Relaxed point defects in Sn3Hf2O10 (Cmmm)

Each is one defect in a periodic cell, named by the atoms that it adds and removes. Nearby atoms may have rearranged, and its site needn't be the most stable one. Unless it was free, the lattice is the bulk crystal's, which may come from another functional.

One interstitial O atom (Hf16O81Sn24, charge -1, atomic moments summing to 0.9 μB), loosely relaxed in r2SCAN:
121
Lattice="0 6.78 -6.4162 0 -6.78 -6.4162 -16.949 -3.39 0" pbc="T T T"
Sn -13.597 -3.437 -11.235
O -3.408 -2.074 -11.227
O -10.195 -2.046 -11.227
O -13.579 -1.356 -11.227
O -6.781 -1.316 -11.23
O -0.011 -1.331 -11.229
Sn -3.387 0 -11.231
O -0.008 1.302 -11.231
O -8.085 -3.56 -9.761
O -12.295 -3.524 -9.67
O -8.862 0.047 -9.658
O -14.904 -3.412 -9.619
O -5.48 -3.373 -9.571
Sn -3.423 -3.389 -9.615
O -1.339 -3.403 -9.633
Hf -10.18 -3.302 -9.589
O -15.651 -0.027 -9.625
Sn -13.572 -0.032 -9.623
O -11.511 0.045 -9.635
Hf -6.774 0.009 -9.626
O -4.687 -0.002 -9.618
O -2.064 0.001 -9.635
Sn -0.004 -0.013 -9.623
Hf -10.193 -6.771 -8.02
O -13.62 -5.502 -8.02
O -6.805 -5.447 -8.02
O -10.172 -4.69 -8.02
O -3.371 -4.715 -8.02
Sn -13.558 -3.433 -8.02
Sn -0.037 -3.405 -8.02
Hf -6.985 -3.348 -8.02
O -11.077 -2.073 -8.02
O -9.13 -2.136 -8.02
O -3.349 -2.069 -8.02
O -13.63 -1.352 -8.02
O -6.717 -1.303 -8.02
O -0.031 -1.333 -8.02
Hf -10.151 -0.118 -8.02
Sn -3.365 -0.003 -8.021
O -13.609 1.286 -8.02
O -6.781 1.322 -8.02
O -0.026 1.304 -8.02
O -10.164 2.032 -8.02
O -3.352 2.066 -8.02
Hf -6.8 3.4 -8.02
Sn -0.005 3.373 -8.02
O -5.48 -3.373 -6.469
Hf -10.18 -3.303 -6.452
O -5.431 3.39 -6.455
O -15.661 -6.809 -6.423
Sn -13.587 -6.811 -6.416
O -11.53 -6.788 -6.431
O -8.87 -6.772 -6.417
Hf -6.795 -6.753 -6.419
O -4.702 -6.786 -6.425
O -2.07 -6.787 -6.412
O -12.295 -3.524 -6.37
O -14.904 -3.412 -6.422
Sn -3.423 -3.389 -6.426
O -1.339 -3.402 -6.408
O -15.65 -0.027 -6.415
Sn -13.572 -0.032 -6.418
O -11.511 0.045 -6.406
O -8.862 0.047 -6.383
Hf -6.774 0.009 -6.415
O -4.687 -0.002 -6.423
O -2.064 0.001 -6.406
Sn -0.004 -0.013 -6.417
O -14.902 3.366 -6.424
O -12.267 3.358 -6.42
Hf -10.171 3.355 -6.409
O -8.089 3.383 -6.405
Sn -3.384 3.389 -6.42
O -1.321 3.382 -6.411
Sn -0.009 6.766 -6.416
O -8.085 -3.56 -6.279
O -10.214 -4.677 -4.852
Hf -10.208 -6.733 -4.824
O -13.632 -5.507 -4.804
O -6.699 -5.474 -4.795
O -3.412 -4.706 -4.816
Sn -13.597 -3.437 -4.806
Hf -6.717 -3.393 -4.812
Sn -0.009 -3.404 -4.815
O -3.408 -2.074 -4.813
O -10.195 -2.046 -4.814
O -13.579 -1.356 -4.813
O -6.781 -1.316 -4.811
O -0.011 -1.331 -4.811
Hf -10.208 0.047 -4.8
Sn -3.387 0 -4.811
O -13.632 1.273 -4.821
O -6.699 1.306 -4.83
O -0.008 1.302 -4.81
O -10.214 2.103 -4.772
O -3.412 2.074 -4.808
Hf -6.717 3.388 -4.812
Sn -0.009 3.376 -4.809
O -14.902 -3.414 -3.201
O -12.267 -3.422 -3.204
Hf -10.171 -3.426 -3.216
O -8.089 -3.397 -3.22
O -5.431 -3.39 -3.17
Sn -3.384 -3.391 -3.205
O -1.321 -3.398 -3.213
O -15.661 -0.029 -3.201
Sn -13.587 -0.031 -3.208
O -11.53 -0.007 -3.194
O -8.87 0.008 -3.208
Hf -6.795 0.027 -3.206
O -4.702 -0.006 -3.201
O -2.07 -0.007 -3.213
Sn -0.009 -0.014 -3.208
Sn -13.576 -3.423 -1.604
O -10.178 -2.088 -1.604
O -3.352 -2.071 -1.604
O -13.596 -1.352 -1.604
O -6.784 -1.303 -1.604
O -0.019 -1.333 -1.604
Sn -3.379 -0.003 -1.604
O -0.023 1.301 -1.604

One interstitial Hf atom (Hf17O80Sn24, charge +4), loosely relaxed in r2SCAN:
121
Lattice="0 6.78 -6.4162 0 -6.78 -6.4162 -16.949 -3.39 0" pbc="T T T"
O -16.889 -4.528 -11.275
O -3.509 -2.063 -11.31
Sn -3.389 0.013 -11.289
Sn -13.564 -3.328 -11.216
O -10.185 -2.119 -11.222
O -6.699 -1.5 -11.155
O -13.582 -1.257 -11.219
O -0.101 1.527 -11.15
O -8.102 -3.485 -9.654
O -1.282 -3.153 -9.662
O -2.083 -0.027 -9.667
O -4.688 0.054 -9.661
O -12.281 -3.357 -9.599
Hf -10.234 -3.439 -9.628
O -14.92 -3.289 -9.638
Sn -3.306 -3.228 -9.649
O -8.841 -0.076 -9.649
Hf -6.778 -0.077 -9.627
O -11.499 -0.014 -9.59
O -15.64 0.106 -9.639
Sn -13.54 0.064 -9.625
Sn -0.02 0.087 -9.629
O -5.371 -3.751 -9.454
Hf -10.276 -6.829 -8.022
Sn -16.923 -6.623 -8.023
O -6.772 -5.616 -8.022
Hf -4.738 -5.556 -8.022
O -13.618 -5.405 -8.022
O -10.168 -4.759 -8.022
O -16.938 -4.588 -8.023
O -3.081 -4.516 -8.022
Hf -6.97 -3.386 -8.023
Sn -13.632 -3.332 -8.022
O -10.105 -2.125 -8.022
O -3.484 -1.991 -8.023
O -6.715 -1.415 -8.022
O -13.659 -1.249 -8.023
Sn -16.801 -0.018 -8.022
Hf -10.135 -0.045 -8.022
Sn -3.377 0.014 -8.022
O -6.816 1.201 -8.022
O -13.608 1.386 -8.023
O -0.107 1.39 -8.023
O -10.115 2.033 -8.021
O -3.278 2.026 -8.022
Hf -6.835 3.244 -8.022
O -5.371 -3.753 -6.592
O -1.39 3.752 -6.573
O -11.499 -0.015 -6.454
O -8.907 -6.886 -6.422
O -11.536 -6.783 -6.407
O -1.985 -6.795 -6.428
O -15.656 -6.711 -6.399
Sn -13.587 -6.72 -6.414
O -4.785 -6.712 -6.418
O -8.101 -3.484 -6.391
O -12.281 -3.357 -6.444
Hf -10.234 -3.439 -6.416
O -14.921 -3.288 -6.405
Sn -3.306 -3.227 -6.396
O -1.282 -3.153 -6.383
O -8.841 -0.076 -6.395
Hf -6.778 -0.077 -6.417
O -2.083 -0.028 -6.377
O -15.64 0.107 -6.406
Sn -13.54 0.064 -6.42
O -4.688 0.053 -6.383
Sn -0.02 0.086 -6.416
O -5.482 3.177 -6.409
Sn -3.472 3.243 -6.389
Hf -10.187 3.345 -6.411
O -8.067 3.319 -6.367
O -12.246 3.405 -6.407
O -14.853 3.52 -6.424
Sn -16.838 -9.87 -6.347
Hf -6.938 -7.081 -6.34
O -6.841 -5.63 -4.861
O -3.264 -4.697 -4.888
O -6.698 -1.501 -4.888
O -0.1 1.527 -4.896
Hf -10.234 -6.827 -4.795
Sn -16.939 -6.569 -4.791
O -13.587 -5.399 -4.808
O -10.188 -4.755 -4.817
O -16.888 -4.528 -4.77
Hf -6.777 -3.596 -4.834
Sn -13.564 -3.329 -4.828
O -10.185 -2.119 -4.821
O -13.581 -1.257 -4.826
Hf -10.233 -0.047 -4.834
Sn -3.39 0.013 -4.755
Sn -16.939 0.211 -4.838
O -6.84 1.15 -4.768
O -13.587 1.381 -4.821
O -10.189 2.025 -4.81
Hf -6.776 3.184 -4.792
O -3.509 -2.063 -4.734
O -3.264 2.083 -4.741
O -8.068 -3.462 -3.261
Sn -16.838 -3.09 -3.282
Hf -6.938 -0.299 -3.288
O -5.482 -3.604 -3.219
Sn -3.472 -3.538 -3.238
O -12.246 -3.375 -3.22
Hf -10.188 -3.435 -3.215
O -14.853 -3.26 -3.204
O -8.907 -0.106 -3.206
O -11.536 -0.003 -3.222
O -1.984 -0.013 -3.201
O -15.656 0.068 -3.231
Sn -13.587 0.06 -3.215
O -4.784 0.069 -3.209
O -1.39 -3.026 -3.055
O -16.943 -4.538 -1.606
Sn -13.525 -3.322 -1.605
O -3.682 -2.206 -1.606
O -10.163 -2.121 -1.605
O -6.77 -1.468 -1.606
O -13.582 -1.256 -1.606
Sn -2.012 -1.223 -1.607
O -0.027 1.482 -1.607

One interstitial Sn atom (Hf16O80Sn25, charge +2), loosely relaxed in r2SCAN:
121
Lattice="0 6.78 -6.4162 0 -6.78 -6.4162 -16.949 -3.39 0" pbc="T T T"
Sn -13.576 -3.284 -11.252
O -0.047 1.314 -11.299
O -16.924 -4.726 -11.16
O -10.21 -2.05 -11.229
O -3.531 -2.136 -11.245
O -6.777 -1.333 -11.23
O -13.455 -1.242 -11.219
Sn -3.417 -0.091 -11.209
O -1.522 -3.403 -9.875
Sn -3.562 -3.542 -9.72
O -8.143 -3.397 -9.667
Sn -16.942 -3.259 -9.656
O -12.289 -3.393 -9.62
Hf -10.216 -3.373 -9.63
O -5.533 -3.414 -9.578
O -14.894 -3.298 -9.65
O -4.703 -0.116 -9.579
O -2.059 -0.085 -9.618
O -15.637 -0.02 -9.623
Sn -13.567 0.026 -9.606
O -11.51 0.033 -9.613
O -8.866 0.015 -9.623
Hf -6.796 -0.02 -9.62
Sn -15.83 -7.555 -8.021
Hf -10.068 -6.755 -8.021
O -6.837 -5.475 -8.021
O -13.619 -5.417 -8.021
O -10.156 -4.686 -8.021
O -3.352 -4.741 -8.021
O -16.898 -4.493 -8.02
Hf -6.925 -3.406 -8.02
Sn -13.603 -3.337 -8.021
Sn -1.105 -2.718 -8.02
O -3.135 -2.171 -8.02
O -10.194 -2.058 -8.021
O -13.571 -1.287 -8.021
O -6.85 -1.341 -8.021
Hf -10.195 0.02 -8.021
Sn -3.384 0.008 -8.021
O -13.613 1.342 -8.021
O -6.771 1.298 -8.021
O -0.043 1.38 -8.02
O -3.373 2.045 -8.02
O -10.217 2.099 -8.021
Hf -6.783 3.377 -8.02
Sn -0.011 3.377 -8.021
O -11.456 -6.741 -6.457
O -5.533 -3.415 -6.462
O -4.703 -0.116 -6.462
O -12.282 3.499 -6.456
O -2.098 -6.884 -6.389
O -8.843 -6.767 -6.379
Hf -6.77 -6.789 -6.412
O -4.7 -6.766 -6.426
O -12.289 -3.394 -6.42
Hf -10.216 -3.373 -6.411
O -8.143 -3.397 -6.374
Sn -16.942 -3.259 -6.385
O -14.894 -3.3 -6.391
O -2.059 -0.083 -6.424
O -15.638 -0.019 -6.419
Sn -13.567 0.026 -6.435
O -11.51 0.034 -6.429
O -8.866 0.016 -6.419
Hf -6.796 -0.02 -6.421
Hf -10.186 3.417 -6.421
O -8.118 3.382 -6.418
O -5.471 3.363 -6.429
Sn -3.408 3.364 -6.435
O -1.336 3.395 -6.421
O -14.933 3.514 -6.444
Sn -0.053 6.622 -6.384
Sn -13.427 -6.601 -6.318
Sn -3.562 -3.542 -6.321
O -15.466 -6.769 -6.189
O -1.522 -3.404 -6.167
O -16.924 -4.726 -4.881
O -13.522 1.435 -4.905
O -3.481 1.969 -4.895
Hf -10.167 -6.76 -4.788
O -6.761 -5.476 -4.8
O -10.224 -4.687 -4.8
Hf -6.812 -3.403 -4.786
Sn -0.012 -3.402 -4.781
Sn -13.576 -3.285 -4.789
O -3.53 -2.136 -4.796
O -10.21 -2.05 -4.812
O -6.777 -1.333 -4.811
O -13.455 -1.242 -4.823
Sn -3.417 -0.091 -4.833
Hf -10.167 0.02 -4.838
O -6.761 1.304 -4.825
O -10.223 2.093 -4.825
Hf -6.812 3.378 -4.838
Sn -0.012 3.378 -4.844
O -13.522 -5.346 -4.72
O -3.481 -4.811 -4.73
O -0.047 1.314 -4.742
O -15.466 0.011 -3.436
Sn -13.427 0.179 -3.307
Hf -10.186 -3.363 -3.204
O -8.119 -3.398 -3.206
O -5.471 -3.417 -3.195
Sn -3.408 -3.417 -3.19
O -1.336 -3.386 -3.204
O -14.933 -3.267 -3.181
O -12.282 -3.281 -3.169
Sn -0.053 -0.158 -3.241
O -2.098 -0.101 -3.236
O -11.456 0.04 -3.169
O -8.843 0.013 -3.247
Hf -6.77 -0.009 -3.213
O -4.7 0.014 -3.199
O -16.924 -4.795 -1.604
Sn -13.582 -3.407 -1.604
O -3.408 -2.102 -1.605
O -10.148 -2.04 -1.605
O -6.792 -1.326 -1.604
O -13.807 -1.218 -1.605
Sn -3.383 -0.048 -1.605
O -0.139 1.074 -1.604

One interstitial Sn atom (Hf16O80Sn25, charge +3, atomic moments summing to 0.9 μB), loosely relaxed in r2SCAN:
121
Lattice="0 6.78 -6.4162 0 -6.78 -6.4162 -16.949 -3.39 0" pbc="T T T"
Sn -13.57 -3.198 -11.258
O -13.513 -1.157 -11.267
O -0.119 1.318 -11.313
O -3.468 -2.234 -11.191
O -10.189 -2.017 -11.234
O -6.8 -1.366 -11.223
Sn -3.411 -0.192 -11.202
O -16.863 -4.714 -11.146
Sn -3.52 -3.67 -9.694
Sn -16.877 -3.236 -9.657
O -14.857 -3.179 -9.654
O -15.664 -0.035 -9.659
O -5.505 -3.506 -9.611
O -8.124 -3.396 -9.642
O -1.424 -3.386 -9.623
O -12.272 -3.324 -9.647
Hf -10.194 -3.339 -9.63
O -4.727 -0.093 -9.632
O -8.897 0.03 -9.598
Hf -6.849 -0.048 -9.624
Sn -13.601 0.078 -9.626
O -11.548 0.094 -9.64
O -2.013 -0.342 -9.481
Sn -15.614 -7.998 -8.021
Hf -10.12 -6.72 -8.021
O -6.816 -5.513 -8.021
O -13.588 -5.308 -8.02
O -3.398 -4.862 -8.021
O -10.173 -4.65 -8.02
O -16.659 -4.556 -8.02
Hf -6.869 -3.442 -8.021
Sn -13.548 -3.248 -8.02
O -3.393 -2.224 -8.021
Sn -1.359 -2.194 -8.02
O -10.222 -2.021 -8.021
O -6.802 -1.37 -8.021
O -13.556 -1.212 -8.021
Sn -3.533 0.015 -8.021
Hf -10.254 0.053 -8.021
O -6.742 1.266 -8.021
O -13.675 1.382 -8.021
O -0.1 1.373 -8.021
O -3.31 2.005 -8.021
O -10.241 2.132 -8.02
Hf -6.728 3.345 -8.021
Sn -0.015 3.387 -8.021
O -2.013 -0.343 -6.56
O -2.127 -6.994 -6.391
O -15.558 -6.792 -6.423
O -8.865 -6.767 -6.4
Hf -6.797 -6.824 -6.411
O -4.717 -6.844 -6.392
O -11.478 -6.656 -6.427
O -5.505 -3.506 -6.43
O -8.124 -3.396 -6.399
O -1.424 -3.386 -6.418
O -12.272 -3.324 -6.394
Hf -10.194 -3.339 -6.411
Sn -16.877 -3.236 -6.384
O -14.857 -3.179 -6.387
O -4.727 -0.093 -6.41
O -15.664 -0.035 -6.382
O -8.897 0.03 -6.444
Hf -6.849 -0.048 -6.418
Sn -13.602 0.078 -6.415
O -11.548 0.094 -6.401
O -5.437 3.301 -6.4
Sn -3.382 3.309 -6.415
Hf -10.132 3.446 -6.416
O -8.086 3.369 -6.443
O -1.318 3.418 -6.382
O -12.255 3.481 -6.41
Sn -0.105 6.619 -6.385
Sn -13.462 -6.499 -6.345
Sn -3.52 -3.67 -6.347
O -16.863 -4.714 -4.896
Sn -0.014 -3.393 -4.872
O -3.468 -2.234 -4.85
O -13.668 1.512 -4.894
O -3.319 1.878 -4.892
Hf -10.175 -6.724 -4.797
O -6.802 -5.509 -4.803
O -10.183 -4.654 -4.802
Hf -6.81 -3.438 -4.799
Sn -13.571 -3.198 -4.783
O -10.189 -2.017 -4.806
O -6.8 -1.366 -4.819
O -13.514 -1.157 -4.774
Sn -3.411 -0.192 -4.84
Hf -10.175 0.056 -4.829
O -6.802 1.271 -4.823
O -10.183 2.126 -4.823
Hf -6.81 3.342 -4.826
Sn -0.014 3.387 -4.753
O -13.668 -5.268 -4.731
O -3.319 -4.903 -4.733
O -0.119 1.318 -4.728
Sn -13.462 0.282 -3.279
O -5.437 -3.479 -3.225
Sn -3.382 -3.471 -3.21
O -8.086 -3.411 -3.182
O -1.318 -3.362 -3.243
O -12.256 -3.299 -3.214
Hf -10.132 -3.334 -3.209
O -2.127 -0.213 -3.235
Sn -0.105 -0.161 -3.24
O -4.717 -0.064 -3.233
O -15.558 -0.012 -3.202
O -8.865 0.013 -3.225
Hf -6.798 -0.044 -3.214
O -11.478 0.124 -3.197
O -14.969 -3.046 -3.062
O -16.884 -4.77 -1.604
Sn -13.448 -3.409 -1.604
O -3.428 -2.18 -1.604
O -10.188 -2.013 -1.604
O -6.766 -1.362 -1.605
O -13.581 -1.164 -1.604
Sn -3.444 -0.143 -1.605
O -0.326 1.161 -1.604
O -14.969 -3.047 -0.147

O in place of one Hf atom (Hf15O81Sn24, charge -2), loosely relaxed in r2SCAN:
120
Lattice="0 6.78 -6.4162 0 -6.78 -6.4162 -16.949 -3.39 0" pbc="T T T"
Sn -0.002 0.004 -12.825
O -6.512 -1.4 -11.384
O -10.221 -2.103 -11.256
Sn -13.58 -3.403 -11.225
O -16.945 -2.067 -11.221
O -3.291 -2.031 -11.202
O -13.619 -1.33 -11.231
O 0.002 -1.313 -11.217
Sn -3.375 0.028 -11.223
O -11.526 -0.046 -9.653
O -14.906 -3.4 -9.618
O -12.29 -3.399 -9.628
Hf -10.113 -3.417 -9.64
Sn -3.351 -3.366 -9.592
O -1.287 -3.387 -9.628
O -8.854 -0.077 -9.636
Hf -6.756 -0.064 -9.582
O -15.643 0.003 -9.622
Sn -13.571 -0.017 -9.629
O -4.671 -0.006 -9.611
Sn -0.003 0.008 -9.616
O -2.056 0.063 -9.606
O -8.21 -3.345 -9.457
O -5.268 -3.4 -9.294
O -6.794 -5.484 -8.052
Hf -6.778 -3.385 -8.139
O -6.718 1.294 -8.077
O -10.296 2.017 -8.072
Hf -10.206 -6.817 -8.034
O -13.587 -5.478 -8.018
O -10.26 -4.757 -8.013
O -3.203 -4.705 -7.981
Sn -13.564 -3.403 -8.025
Sn -0.014 -3.384 -8.002
O -16.942 -2.062 -8.011
O -10.283 -2.096 -7.996
O -3.23 -2.029 -7.971
O -13.605 -1.328 -8.019
O -6.771 -1.316 -8
O -0.014 -1.31 -8.012
Sn -16.943 0.008 -8.019
Hf -10.205 -0.043 -8.035
Sn -3.368 0.022 -7.998
O -13.596 1.303 -8.03
O -3.444 2.116 -7.966
Hf -6.894 3.403 -8.014
O -8.243 3.309 -6.666
Hf -6.782 -6.752 -6.522
O -15.642 -6.775 -6.408
Sn -13.574 -6.793 -6.416
O -11.528 -6.812 -6.411
O -8.869 -6.825 -6.432
O -2.046 -6.798 -6.4
O -4.672 -6.722 -6.435
O -8.112 -3.457 -6.394
O -14.9 -3.404 -6.425
O -12.28 -3.413 -6.405
Hf -10.154 -3.431 -6.434
O -5.425 -3.442 -6.37
Sn -3.393 -3.374 -6.409
O -1.303 -3.379 -6.387
O -15.634 0.01 -6.417
Sn -13.568 -0.009 -6.418
O -11.531 -0.021 -6.416
O -8.891 -0.014 -6.449
O -4.685 -0.007 -6.413
Sn -0.002 0.007 -6.41
Hf -6.796 0.052 -6.379
O -2.051 0.07 -6.394
Hf -10.158 3.341 -6.426
O -14.908 3.376 -6.414
O -12.303 3.362 -6.423
Sn -3.326 3.45 -6.377
O -1.281 3.397 -6.406
O -5.447 3.719 -6.407
O -6.062 3.975 -5.103
Hf -10.179 -6.826 -4.825
O -6.813 -5.574 -4.81
O -13.602 -5.475 -4.811
O -10.217 -4.751 -4.814
O -3.337 -4.693 -4.792
Sn -13.592 -3.402 -4.819
Hf -6.768 -3.432 -4.844
Sn -0.01 -3.384 -4.799
O -16.923 -2.062 -4.807
O -10.209 -2.101 -4.826
O -3.347 -2.048 -4.799
O -6.802 -1.376 -4.834
O -13.618 -1.329 -4.815
O -0.003 -1.31 -4.804
Sn -16.924 0.008 -4.799
Hf -10.175 -0.023 -4.824
Sn -3.389 0.032 -4.806
O -6.76 1.226 -4.836
O -13.61 1.303 -4.811
O -10.228 2.032 -4.818
O -3.371 2.11 -4.816
Hf -6.786 0.053 -3.296
O -14.903 -3.401 -3.205
O -12.294 -3.4 -3.224
Hf -10.2 -3.42 -3.216
O -8.129 -3.425 -3.236
O -5.45 -3.406 -3.223
Sn -3.411 -3.368 -3.196
O -1.322 -3.391 -3.187
O -15.636 0.005 -3.187
Sn -13.57 -0.013 -3.208
O -11.531 -0.029 -3.231
O -8.89 -0.031 -3.209
O -4.678 0.006 -3.195
O -2.051 0.021 -3.216
Sn -0.003 0.01 -3.203
Sn -13.584 -3.403 -1.604
O -16.945 -2.067 -1.596
O -10.282 -2.096 -1.635
O -3.342 -2.046 -1.592
O -13.602 -1.331 -1.605
O -6.796 -1.323 -1.638
O -0.008 -1.312 -1.603
Sn -3.354 0.034 -1.602

O in place of one Hf atom (Hf15O81Sn24, charge -4), loosely relaxed in r2SCAN:
120
Lattice="0 6.78 -6.4162 0 -6.78 -6.4162 -16.949 -3.39 0" pbc="T T T"
O -10.643 -2.116 -11.481
Sn -13.559 -3.417 -11.277
O -13.678 -1.328 -11.25
O -3.313 -2.072 -11.233
O -6.701 -1.307 -11.207
O -0.052 -1.334 -11.235
Sn -3.371 -0.008 -11.235
O -0.04 1.309 -11.239
O -9.255 -1.942 -10.929
O -14.914 -3.407 -9.653
Hf -10.188 -3.388 -9.746
O -11.523 -0.122 -9.671
O -12.308 -3.409 -9.635
O -5.419 -3.387 -9.649
Sn -3.402 -3.396 -9.638
O -1.326 -3.405 -9.635
O -15.656 -0.018 -9.639
Sn -13.556 -0.04 -9.648
Hf -6.798 0.029 -9.621
O -4.663 0.001 -9.636
O -2.052 0 -9.626
Sn 0.001 -0.011 -9.639
O -8.802 0.138 -9.588
O -8.029 -3.554 -9.526
O -10.334 1.96 -8.239
O -10.21 -4.695 -8.066
O -13.631 1.272 -8.065
Hf -10.201 -6.822 -8.038
O -13.651 -5.478 -8.038
O -6.663 -5.482 -7.996
O -3.356 -4.716 -8.026
Sn -13.573 -3.414 -8.044
Hf -6.728 -3.399 -8.035
Sn -0.004 -3.405 -8.038
O -10.17 -2.073 -8.033
O -3.345 -2.075 -8.028
O -13.643 -1.345 -8.028
O -6.736 -1.318 -8.031
O -0.023 -1.331 -8.033
Sn -3.381 -0.003 -8.03
Hf -10.191 0.057 -8.018
O -6.651 1.311 -8.023
O -0.013 1.305 -8.03
O -3.35 2.065 -8.026
Hf -6.805 3.391 -7.983
Sn -0.007 3.378 -8.037
O -8.831 -6.764 -6.455
Hf -10.157 -3.405 -6.456
O -7.992 3.323 -6.478
O -15.657 -6.785 -6.434
Sn -13.558 -6.801 -6.434
Hf -6.798 -6.815 -6.427
O -4.667 -6.804 -6.42
O -2.06 -6.783 -6.431
O -11.538 -6.722 -6.443
O -14.914 -3.421 -6.435
O -12.287 -3.404 -6.439
O -8.043 -3.409 -6.433
O -5.398 -3.383 -6.394
Sn -3.38 -3.394 -6.423
O -1.314 -3.396 -6.432
O -15.661 -0.006 -6.436
Sn -13.562 -0.004 -6.434
O -11.538 -0.027 -6.41
O -8.833 0.008 -6.439
Hf -6.807 0.02 -6.425
O -4.671 -0.018 -6.421
O -2.054 -0.007 -6.429
Sn -0.003 -0.015 -6.428
O -12.371 3.339 -6.433
O -14.966 3.356 -6.445
O -5.411 3.412 -6.388
Sn -3.402 3.389 -6.42
O -1.323 3.371 -6.434
O -10.179 -4.757 -4.878
O -10.153 -2.099 -4.867
Hf -6.957 3.405 -4.853
Hf -10.161 -6.828 -4.826
O -13.628 -5.48 -4.824
O -6.714 -5.469 -4.842
O -3.327 -4.72 -4.826
Sn -13.575 -3.407 -4.831
Hf -6.782 -3.387 -4.807
Sn 0.001 -3.406 -4.827
O -3.317 -2.074 -4.822
O -13.66 -1.339 -4.843
O -6.737 -1.309 -4.823
O -0.022 -1.332 -4.823
Hf -10.182 0.025 -4.823
Sn -3.374 -0.005 -4.82
O -13.675 1.282 -4.818
O -6.715 1.316 -4.824
O -0.015 1.305 -4.827
O -3.329 2.061 -4.822
Sn -0.015 3.38 -4.829
O -10.091 1.947 -4.606
O -12.3 -3.372 -3.258
Sn -16.946 -3.4 -3.217
O -14.908 -3.413 -3.214
O -8.046 -3.432 -3.223
O -5.402 -3.395 -3.247
Sn -3.389 -3.397 -3.218
O -1.319 -3.409 -3.223
O -15.666 -0.018 -3.227
Sn -13.573 -0.026 -3.228
O -11.559 -0.009 -3.242
O -8.81 -0.014 -3.213
Hf -6.811 0.027 -3.213
O -4.67 -0.008 -3.224
O -2.054 -0.002 -3.219
Hf -10.169 -3.391 -3.119
O -10.17 -1.957 -1.829
Sn -13.529 -3.416 -1.607
O -3.341 -2.075 -1.617
O -13.658 -1.323 -1.626
O -6.709 -1.315 -1.63
O -0.055 -1.336 -1.626
Sn -3.383 -0.007 -1.617
O -0.043 1.311 -1.622
Sn -0.015 -0.015 -0.015

O in place of one Hf atom (Hf15O81Sn24, charge -1, atomic moments summing to 0.9 μB), loosely relaxed in r2SCAN:
120
Lattice="0 6.78 -6.4162 0 -6.78 -6.4162 -16.949 -3.39 0" pbc="T T T"
Sn -0.002 0.001 -12.825
O -6.535 -1.45 -11.367
O -10.209 -2.1 -11.251
Sn -13.579 -3.406 -11.227
O -3.309 -2.041 -11.209
O -13.608 -1.332 -11.231
O -0.011 -1.318 -11.218
Sn -3.368 0.027 -11.22
O -0.01 1.318 -11.22
O -11.517 -0.041 -9.652
O -14.902 -3.404 -9.62
O -12.281 -3.403 -9.628
Hf -10.13 -3.42 -9.644
Sn -3.318 -3.37 -9.597
O -1.274 -3.396 -9.625
O -8.84 -0.056 -9.636
O -15.645 0 -9.627
Sn -13.569 -0.018 -9.63
O -4.685 -0.01 -9.619
Sn -0.002 0.004 -9.616
O -2.064 0.053 -9.601
O -8.194 -3.35 -9.474
Hf -6.765 0.027 -9.532
O -5.292 -3.342 -9.438
Hf -6.797 -3.354 -8.151
O -6.758 -5.456 -8.065
O -10.273 2.022 -8.067
Sn -16.946 -6.778 -7.998
Hf -10.203 -6.817 -8.034
O -13.579 -5.48 -8.017
O -10.241 -4.753 -8.016
O -3.293 -4.704 -7.998
Sn -13.566 -3.405 -8.025
O -16.945 -2.068 -8.012
O -10.257 -2.096 -8.006
O -3.273 -2.045 -7.985
O -13.597 -1.33 -8.022
O -6.761 -1.3 -8.014
O -0.019 -1.315 -8.012
Sn -16.932 0.002 -8.022
Hf -10.205 -0.04 -8.032
Sn -3.374 0.012 -7.998
O -13.587 1.301 -8.03
O -6.712 1.329 -8.037
O -3.472 2.108 -7.954
Hf -6.909 3.435 -8.033
O -8.229 3.348 -6.653
Hf -6.776 -6.707 -6.544
O -15.643 -6.778 -6.401
Sn -13.572 -6.795 -6.414
O -11.517 -6.811 -6.411
O -8.847 -6.824 -6.43
O -2.056 -6.79 -6.407
O -4.683 -6.74 -6.418
O -8.095 -3.451 -6.418
O -14.898 -3.408 -6.425
O -12.271 -3.41 -6.409
Hf -10.158 -3.427 -6.436
O -5.428 -3.428 -6.402
Sn -3.39 -3.378 -6.404
O -1.312 -3.392 -6.397
O -15.627 0.006 -6.419
Sn -13.563 -0.012 -6.418
O -11.52 -0.024 -6.416
O -8.879 -0.013 -6.447
Hf -6.792 0.046 -6.363
O -4.686 -0.019 -6.408
Sn 0 0.002 -6.41
O -2.056 0.054 -6.399
Hf -10.159 3.346 -6.425
O -14.907 3.374 -6.413
O -12.296 3.366 -6.424
Sn -3.296 3.428 -6.371
O -1.269 3.39 -6.404
O -5.495 3.706 -6.299
O -6.218 3.954 -5.076
Hf -6.759 -3.423 -4.859
Hf -10.178 -6.823 -4.825
O -6.788 -5.576 -4.816
O -13.59 -5.477 -4.812
O -10.199 -4.747 -4.82
O -3.352 -4.696 -4.792
Sn -13.592 -3.404 -4.821
Sn -0.018 -3.389 -4.799
O -16.93 -2.068 -4.806
O -10.19 -2.1 -4.827
O -3.352 -2.058 -4.794
O -6.798 -1.372 -4.83
O -13.608 -1.332 -4.814
O -0.017 -1.315 -4.804
Sn -16.903 0.003 -4.799
Hf -10.17 -0.023 -4.823
Sn -3.382 0.017 -4.803
O -6.743 1.237 -4.833
O -13.599 1.301 -4.812
O -10.216 2.034 -4.82
O -3.369 2.101 -4.811
Hf -6.783 0.057 -3.298
O -14.901 -3.405 -3.207
O -12.289 -3.402 -3.225
Hf -10.209 -3.42 -3.218
O -8.119 -3.428 -3.239
O -5.455 -3.412 -3.227
Sn -3.414 -3.377 -3.189
O -1.332 -3.395 -3.179
O -15.628 0.003 -3.185
Sn -13.564 -0.014 -3.208
O -11.52 -0.028 -3.23
O -8.876 -0.026 -3.205
O -4.679 -0.004 -3.198
O -2.058 0.012 -3.203
Sn -0.002 0.004 -3.202
Sn -13.586 -3.405 -1.604
O -10.268 -2.094 -1.638
O -3.397 -2.066 -1.567
O -13.596 -1.332 -1.604
O -6.766 -1.308 -1.627
O -0.015 -1.318 -1.6
Sn -3.368 0.02 -1.598
O 0 1.319 -1.596
